Relaxed surfaces of MoO3 (Pc)

Miller indices refer to the conventional cell with roughly a = 5.4 Å, b = 5.2 Å, c = 7.8 Å, beta = 91.0°. A slab's termination, or an adsorbate's site, needn't be the most stable one. Unless it was free, the lattice is the bulk crystal's, which may come from another functional.

A (012) slab (16 Mo and 48 O atoms), relaxed in r2SCAN with the first 26 atoms held:
64
Lattice="5.2868 0 0 -0.2379 12.9845 0 0 0 27.458" pbc="T T F"
Mo 1.064 3.42 11.517
Mo 0.945 9.928 11.505
O 3.71 12.665 11.471
O 5.07 2.211 11.754
O 2.415 1.873 11.935
O 2.686 9.027 12.082
O 0.029 8.715 12.426
Mo 3.602 7.556 12.537
Mo 3.721 0.923 12.643
O 1.064 11.235 12.619
O 1.183 4.128 13.082
O 2.296 6.612 13.254
O 4.951 6.345 13.528
O 0.148 0.495 13.726
O 2.805 0.078 13.93
O 3.829 2.629 14.137
Mo 0.945 5.782 14.624
O 3.71 8.519 14.59
Mo 0.826 12.259 14.636
O 4.832 11.05 14.873
O 2.177 10.712 15.054
O 2.686 4.881 15.201
O 0.029 4.569 15.545
Mo 3.602 3.41 15.656
O 1.064 7.09 15.738
Mo 3.483 9.762 15.762
O 1.055 1.372 7.011
O 1.332 8.138 7.237
O 3.817 10.739 7.916
O 3.964 3.632 8.507
O 4.838 6.325 8.518
Mo 1.369 1.015 8.619
Mo 1.106 7.225 8.627
O 2.357 5.877 8.738
O 2.997 0.171 8.787
O -0.037 12.796 9.239
Mo 3.655 11.555 9.36
Mo 3.8 4.937 9.534
O 1.301 2.506 9.557
O 1.152 8.282 10.02
O 2.245 10.782 10.122
O 4.899 10.478 10.423
O 0.148 4.706 10.613
O 2.786 4.271 10.861
O 3.806 6.806 11.011
O 0.936 12.931 16.208
O 2.234 2.444 16.309
O 4.891 2.13 16.634
O -0.126 9.304 16.841
O 2.556 8.891 17.073
O 3.591 11.443 17.208
Mo 0.995 1.796 17.711
O 3.658 4.266 17.651
Mo 0.905 8.229 17.837
O 4.734 6.982 18.079
O 1.934 6.579 18.336
O 2.6 0.85 18.375
Mo 3.508 5.743 18.603
Mo 3.579 12.523 18.585
O 1.025 3.131 18.711
O 0.114 0.461 18.784
O 0.936 9.014 19.306
O 3.241 11.636 19.968
O 3.692 5.362 20.227

A (010) slab (8 Mo and 24 O atoms), relaxed in r2SCAN with the first 12 atoms held:
32
Lattice="5.2868 0 0 -0.2379 7.8062 0 0 0 24.7801" pbc="T T F"
O 5.07 1.716 10.915
O 2.686 6.076 10.853
O 2.415 1.658 11.293
O 0.029 6.163 11.309
O 3.829 3.872 12.013
Mo 3.602 5.556 12.302
Mo 3.721 1.653 12.478
O 3.71 7.775 12.767
O 0.148 2.26 13.471
O 2.296 5.561 13.487
O 2.805 2.173 13.927
O 4.951 5.619 13.866
O 3.65 3.983 6.454
Mo 3.613 4.056 8.117
O -0.005 2.8 8.441
O 2.306 5.255 8.465
O 2.713 2.596 8.759
O 4.956 5.358 8.764
O 1.024 7.766 9.3
Mo 1.023 2.381 9.826
Mo 0.982 6.119 9.801
O 1.147 3.945 10.505
O 1.266 0.042 14.275
Mo 1.101 2.216 14.98
Mo 0.904 6.284 14.955
O 1.143 3.863 15.48
O 5.075 1.455 16.016
O 2.594 6.499 16.021
O 2.425 1.352 16.315
O -0.124 6.703 16.339
Mo 3.732 0.153 16.663
O 3.769 0.08 18.326

A (001) slab (8 Mo and 24 O atoms), relaxed in r2SCAN with the first 14 atoms held:
32
Lattice="5.1879 0 0 0 5.2868 0 0 0 30.2499" pbc="T T F"
O 4.091 2.415 12.882
Mo 0.088 3.721 12.877
O 3.712 5.07 12.94
O 1.537 2.805 13.397
O 1.081 0.148 13.484
Mo 2.604 1.064 13.478
O 4.811 3.829 15.096
O 2.979 1.183 15.154
O 1.097 2.296 16.785
Mo 5.1 3.602 16.78
O 1.476 4.951 16.843
O 3.651 2.686 17.3
O 4.107 0.029 17.387
Mo 2.584 0.945 17.381
O 4.861 4.075 7.181
O 1.242 2.626 8.847
Mo 5.145 3.89 8.812
O 1.373 0.051 8.955
O 3.739 2.802 9.308
O 3.97 0.197 9.435
Mo 2.547 1.26 9.592
O 0.362 3.948 11.194
O 2.197 1.323 11.261
O 0.385 3.724 18.99
O 2.233 1.069 19.06
Mo 0.083 3.619 20.667
O 4.01 2.381 20.847
O 3.845 4.983 20.944
O 1.426 2.581 21.284
Mo 2.608 0.949 21.446
O 1.153 5.152 21.41
O 2.913 1.093 23.077

A (011) slab (12 Mo and 36 O atoms), relaxed in r2SCAN with the first 20 atoms held:
48
Lattice="5.2868 0 0 -0.2379 9.3729 0 0 0 27.8739" pbc="T T F"
O 2.415 1.988 11.611
O 4.951 6.735 11.625
O 1.183 4.495 11.942
O 3.71 9.139 11.904
Mo 3.721 1.328 12.595
Mo 0.945 6.569 12.846
O 3.829 3.433 13.436
O 1.064 8.172 13.461
O 2.686 5.911 13.69
O 0.148 1.284 13.759
O 2.805 0.959 14.09
O 0.029 5.732 14.118
Mo 3.602 4.676 14.609
Mo 1.064 0.436 15.023
O 2.296 4.024 15.599
O 4.832 8.747 15.649
O 4.951 3.863 15.946
O 2.177 8.489 15.932
O 3.71 6.267 16.224
O 1.183 1.624 16.263
O 3.487 4.466 7.007
O 0.805 9.24 7.102
O 3.995 2.015 8.033
Mo 3.906 3.662 8.423
Mo 1.35 0.076 8.735
O 1.305 1.77 9.144
O 3.834 6.216 9.155
O 2.737 8.708 9.223
O 0.226 4.161 9.326
O 2.719 3.837 9.817
O -0.041 8.539 9.766
Mo 3.653 7.448 10.277
Mo 1.106 3.297 10.702
O 5.06 2.261 11.323
O 2.286 6.899 11.274
Mo 3.55 7.857 16.878
Mo 0.954 3.817 17.185
O 3.875 0.564 17.651
O 1.009 5.409 17.678
O -0.192 7.838 18.074
O 2.446 3.166 18.228
O 5.15 2.99 18.477
O 2.636 7.525 18.5
Mo 3.674 1.903 18.756
O 1.615 0.681 19.157
Mo 1.124 8.34 19.209
O 3.822 1.469 20.374
O 0.795 7.847 20.782
